Relaxed structures from a DFT study of aniline adsorbed on Si(111), with one Cl on each top Si atom

They can include metastable forms and reference structures, such as a clean host or a free molecule. Learned potentials proposed many of the starting structures, and made any amorphous part.

A slab (C6Cl9H16NSi54), relaxed in r2SCAN+rVV10 with the first 27 atoms held:
86
Lattice="11.531 0 0 -5.7655 9.9862 0 0 0 32" pbc="T T F"
H 1.921 1.11 5
H 5.765 1.11 5
H 9.609 1.11 5
H 0 4.439 5
H 3.843 4.439 5
H 7.687 4.439 5
H -1.922 7.767 5
H 1.921 7.767 5
H 5.765 7.767 5
Si 1.922 1.11 6.495
Si 5.766 1.11 6.495
Si 9.609 1.11 6.495
Si 0 4.438 6.495
Si 3.844 4.438 6.495
Si 7.687 4.438 6.495
Si -1.922 7.767 6.495
Si 1.922 7.767 6.495
Si 5.766 7.767 6.495
Si 0 0 7.28
Si 3.844 0 7.28
Si 7.687 0 7.28
Si -1.922 3.329 7.28
Si 1.922 3.329 7.28
Si 5.766 3.329 7.28
Si -3.844 6.657 7.28
Si 0 6.657 7.28
Si 3.844 6.657 7.28
Si 0.001 0.001 9.629
Si 3.843 0 9.628
Si 7.686 0.001 9.628
Si -1.922 3.328 9.63
Si 1.921 3.327 9.628
Si 5.766 3.328 9.629
Si -3.843 6.657 9.629
Si -0.002 6.658 9.628
Si 3.843 6.657 9.628
Si 0 2.219 10.419
Si 3.844 2.218 10.415
Si 7.688 2.219 10.419
Si -1.922 5.547 10.419
Si 1.921 5.546 10.409
Si 5.766 5.547 10.414
Si -3.843 8.876 10.416
Si -0.001 8.877 10.415
Si 3.844 8.878 10.411
Si -0.001 2.219 12.777
Si 3.845 2.216 12.771
Si 7.689 2.217 12.776
Si -1.92 5.547 12.776
Si 1.92 5.549 12.761
Si 5.766 5.547 12.769
Si -3.841 8.876 12.773
Si 0.004 8.874 12.77
Si 3.841 8.876 12.763
Si 1.923 1.109 13.543
Si 5.767 1.105 13.544
Si 9.611 1.104 13.546
Si 0.005 4.439 13.546
Si 3.84 4.438 13.528
Si 7.687 4.438 13.542
Si -1.918 7.766 13.545
Si 1.925 7.763 13.541
Si 5.764 7.769 13.53
Cl 1.925 1.108 15.607
Cl 5.768 1.102 15.608
Cl 9.606 1.091 15.609
Cl 7.679 4.442 15.61
Cl 0.017 4.45 15.608
Cl 3.816 4.458 15.591
Cl -1.913 7.766 15.608
Cl 1.926 7.759 15.592
Cl 5.735 7.78 15.594
H 6.013 6.332 18.145
H 5.202 4.872 18.151
N 5.245 5.805 18.531
H 2.841 4.687 18.63
C 4.034 6.478 18.605
H 4.925 8.436 18.627
C 2.827 5.771 18.676
C 3.997 7.876 18.675
C 1.624 6.446 18.818
C 2.788 8.54 18.817
H 0.702 5.879 18.871
C 1.592 7.835 18.891
H 2.783 9.623 18.869
H 0.65 8.358 19

A slab (C6Cl9H16NSi54), relaxed in r2SCAN+rVV10 with the first 27 atoms held:
86
Lattice="11.531 0 0 -5.7655 9.9862 0 0 0 32" pbc="T T F"
H 1.921 1.11 5
H 5.765 1.11 5
H 9.609 1.11 5
H 0 4.439 5
H 3.843 4.439 5
H 7.687 4.439 5
H -1.922 7.767 5
H 1.921 7.767 5
H 5.765 7.767 5
Si 1.922 1.11 6.495
Si 5.766 1.11 6.495
Si 9.609 1.11 6.495
Si 0 4.438 6.495
Si 3.844 4.438 6.495
Si 7.687 4.438 6.495
Si -1.922 7.767 6.495
Si 1.922 7.767 6.495
Si 5.766 7.767 6.495
Si 0 0 7.28
Si 3.844 0 7.28
Si 7.687 0 7.28
Si -1.922 3.329 7.28
Si 1.922 3.329 7.28
Si 5.766 3.329 7.28
Si -3.844 6.657 7.28
Si 0 6.657 7.28
Si 3.844 6.657 7.28
Si 7.688 -0.001 9.628
Si 11.529 -0.001 9.628
Si 1.921 3.328 9.629
Si 5.765 3.328 9.629
Si 9.608 3.327 9.627
Si 0 6.655 9.628
Si 3.843 6.657 9.63
Si 7.687 6.655 9.628
Si -1.922 9.985 9.627
Si -0.001 2.219 10.415
Si 3.844 2.218 10.414
Si 7.688 2.218 10.416
Si -1.922 5.545 10.414
Si 1.922 5.547 10.418
Si 5.765 5.547 10.418
Si -3.845 8.874 10.408
Si 0.002 8.875 10.41
Si 3.843 8.875 10.418
Si -0.003 2.221 12.77
Si 3.843 2.218 12.769
Si 7.687 2.22 12.773
Si 1.92 5.548 12.775
Si 5.765 5.548 12.776
Si -1.923 5.55 12.767
Si -3.844 8.873 12.759
Si -0.002 8.873 12.762
Si 3.843 8.874 12.776
Si 1.919 1.104 13.527
Si 5.766 1.104 13.532
Si 9.608 1.108 13.542
Si -0.003 4.439 13.543
Si 3.843 4.435 13.542
Si 7.689 4.439 13.543
Si -1.923 7.769 13.536
Si 1.919 7.768 13.545
Si 5.769 7.768 13.544
Cl 1.923 1.073 15.59
Cl 5.761 1.074 15.597
Cl 9.61 1.109 15.605
Cl -0.005 4.44 15.606
Cl 3.843 4.423 15.609
Cl 7.69 4.442 15.607
Cl -1.925 7.767 15.586
Cl 1.907 7.769 15.607
Cl 5.785 7.772 15.606
H 2.931 1.894 18.188
H 4.601 1.856 18.225
C 3.716 0.066 18.621
N 3.748 1.452 18.579
H -4.198 9.929 18.608
C -0.864 9.311 18.694
C -3.271 9.368 18.66
H 0.09 9.828 18.666
H -4.255 7.477 18.807
C -0.904 7.93 18.812
C -3.299 7.986 18.777
H -2.146 6.175 18.946
C -2.119 7.253 18.857
H 0.027 7.376 18.864

A slab (C6Cl9H16NSi54), relaxed in r2SCAN+rVV10 with the first 27 atoms held:
86
Lattice="11.531 0 0 -5.7655 9.9862 0 0 0 32" pbc="T T F"
H 1.921 1.11 5
H 5.765 1.11 5
H 9.609 1.11 5
H 0 4.439 5
H 3.843 4.439 5
H 7.687 4.439 5
H -1.922 7.767 5
H 1.921 7.767 5
H 5.765 7.767 5
Si 1.922 1.11 6.495
Si 5.766 1.11 6.495
Si 9.609 1.11 6.495
Si 0 4.438 6.495
Si 3.844 4.438 6.495
Si 7.687 4.438 6.495
Si -1.922 7.767 6.495
Si 1.922 7.767 6.495
Si 5.766 7.767 6.495
Si 0 0 7.28
Si 3.844 0 7.28
Si 7.687 0 7.28
Si -1.922 3.329 7.28
Si 1.922 3.329 7.28
Si 5.766 3.329 7.28
Si -3.844 6.657 7.28
Si 0 6.657 7.28
Si 3.844 6.657 7.28
Si 0 -0.001 9.628
Si 3.844 0 9.628
Si 7.685 0 9.628
Si -1.922 3.328 9.629
Si 1.921 3.327 9.63
Si 5.765 3.327 9.628
Si -3.843 6.657 9.628
Si 0 6.657 9.629
Si 3.843 6.657 9.628
Si 0 2.218 10.418
Si 3.844 2.218 10.418
Si 7.688 2.218 10.417
Si -1.921 5.546 10.416
Si 1.922 5.546 10.416
Si 5.766 5.546 10.411
Si -3.842 8.877 10.411
Si -0.001 8.875 10.417
Si 3.842 8.877 10.412
Si 0.001 2.216 12.774
Si 3.842 2.217 12.775
Si 7.688 2.218 12.774
Si -1.923 5.547 12.772
Si 1.921 5.546 12.773
Si 5.768 5.549 12.763
Si -3.843 8.875 12.763
Si -0.004 8.875 12.774
Si 3.846 8.875 12.765
Si 1.922 1.104 13.545
Si 5.766 1.108 13.543
Si 9.61 1.105 13.543
Si -0.001 4.436 13.542
Si 3.848 4.439 13.537
Si 7.686 4.438 13.54
Si -1.926 7.765 13.546
Si 1.923 7.767 13.533
Si 5.768 7.766 13.533
Cl 1.918 1.09 15.608
Cl 5.767 1.105 15.607
Cl 9.613 1.1 15.607
Cl 0 4.437 15.607
Cl 3.862 4.437 15.606
Cl 7.674 4.454 15.601
Cl -1.955 7.762 15.607
Cl 1.922 7.76 15.602
Cl 5.767 7.771 15.586
H 3.376 5.968 18.176
H 3.067 7.596 18.393
H 5.585 5.01 18.479
H 8.001 5.469 18.6
C 5.939 6.029 18.595
N 3.648 6.815 18.65
C 7.298 6.292 18.662
C 5.01 7.074 18.674
C -3.765 7.594 18.808
C 5.484 8.383 18.826
H -2.702 7.794 18.863
C -4.684 8.634 18.889
H 4.775 9.202 18.886
H -4.339 9.656 19.002

A slab (C6Cl9H16NSi54), relaxed in r2SCAN+rVV10 with the first 27 atoms held:
86
Lattice="11.531 0 0 -5.7655 9.9862 0 0 0 32" pbc="T T F"
H 1.921 1.11 5
H 5.765 1.11 5
H 9.609 1.11 5
H 0 4.439 5
H 3.843 4.439 5
H 7.687 4.439 5
H -1.922 7.767 5
H 1.921 7.767 5
H 5.765 7.767 5
Si 1.922 1.11 6.495
Si 5.766 1.11 6.495
Si 9.609 1.11 6.495
Si 0 4.438 6.495
Si 3.844 4.438 6.495
Si 7.687 4.438 6.495
Si -1.922 7.767 6.495
Si 1.922 7.767 6.495
Si 5.766 7.767 6.495
Si 0 0 7.28
Si 3.844 0 7.28
Si 7.687 0 7.28
Si -1.922 3.329 7.28
Si 1.922 3.329 7.28
Si 5.766 3.329 7.28
Si -3.844 6.657 7.28
Si 0 6.657 7.28
Si 3.844 6.657 7.28
Si 0 0 9.629
Si 7.687 0 9.629
Si -1.921 3.329 9.63
Si 1.922 3.328 9.628
Si 5.766 3.329 9.628
Si -3.842 6.658 9.628
Si -0.002 6.658 9.627
Si 3.844 6.658 9.627
Si -1.921 9.984 9.628
Si 0.001 2.219 10.417
Si 3.845 2.216 10.411
Si 7.688 2.219 10.416
Si -1.922 5.547 10.419
Si 1.92 5.549 10.408
Si 5.768 5.549 10.409
Si -3.843 8.877 10.417
Si 0.001 8.876 10.417
Si 3.845 8.877 10.415
Si 0.001 2.22 12.774
Si 3.844 2.221 12.765
Si 7.689 2.219 12.773
Si -1.921 5.546 12.777
Si 1.92 5.55 12.758
Si 5.766 5.55 12.76
Si -3.844 8.877 12.774
Si 0.003 8.874 12.774
Si 3.844 8.875 12.77
Si 1.926 1.111 13.541
Si 5.765 1.109 13.534
Si 9.611 1.107 13.542
Si 0.006 4.44 13.544
Si 3.843 4.442 13.521
Si 7.683 4.439 13.54
Si -1.921 7.767 13.543
Si 1.925 7.763 13.545
Si 5.766 7.765 13.541
Cl 1.93 1.115 15.607
Cl 5.768 1.107 15.604
Cl 9.611 1.106 15.606
Cl 0.021 4.442 15.607
Cl 7.672 4.443 15.607
Cl 3.831 4.461 15.575
Cl 1.943 7.738 15.604
Cl 5.754 7.744 15.601
Cl -1.919 7.766 15.607
H 5.906 3.044 18.185
H 4.418 2.29 18.254
N 4.989 3.043 18.604
H 6.199 5.402 18.599
H 2.375 3.464 18.737
C 4.364 4.28 18.659
C 2.969 4.372 18.744
C 5.117 5.461 18.665
C 4.487 6.693 18.748
C 2.351 5.611 18.822
C 3.101 6.782 18.825
H 5.089 7.595 18.753
H 1.269 5.66 18.88
H 2.615 7.747 18.891
